Relaxed surfaces of InSiS3 (P-31m)

Miller indices refer to the conventional cell with roughly a = 6.3 Å, c = 7.2 Å. A slab's termination, or an adsorbate's site, needn't be the most stable one. Unless it was free, the lattice is the bulk crystal's, which may come from another functional.

A (0001) slab (4 In, 12 S and 4 Si atoms), relaxed in r2SCAN+rVV10:
20
Lattice="6.2089 0 0 -3.1044 5.377 0 0 0 24.2481" pbc="T T F"
S 4.145 0 7.17
S 1.032 1.787 7.17
S -2.073 3.59 7.17
Si 0 0 7.724
In 3.104 1.792 8.851
In 0 3.585 8.851
Si 0 0 9.978
S 2.064 0 10.532
S -1.032 1.787 10.532
S 2.073 3.59 10.532
S 4.145 0 13.716
S 1.032 1.787 13.716
S -2.073 3.59 13.716
Si 0 0 14.27
In 3.104 1.792 15.397
In 0 3.585 15.397
Si 0 0 16.524
S 2.064 0 17.078
S -1.032 1.787 17.078
S 2.073 3.59 17.078
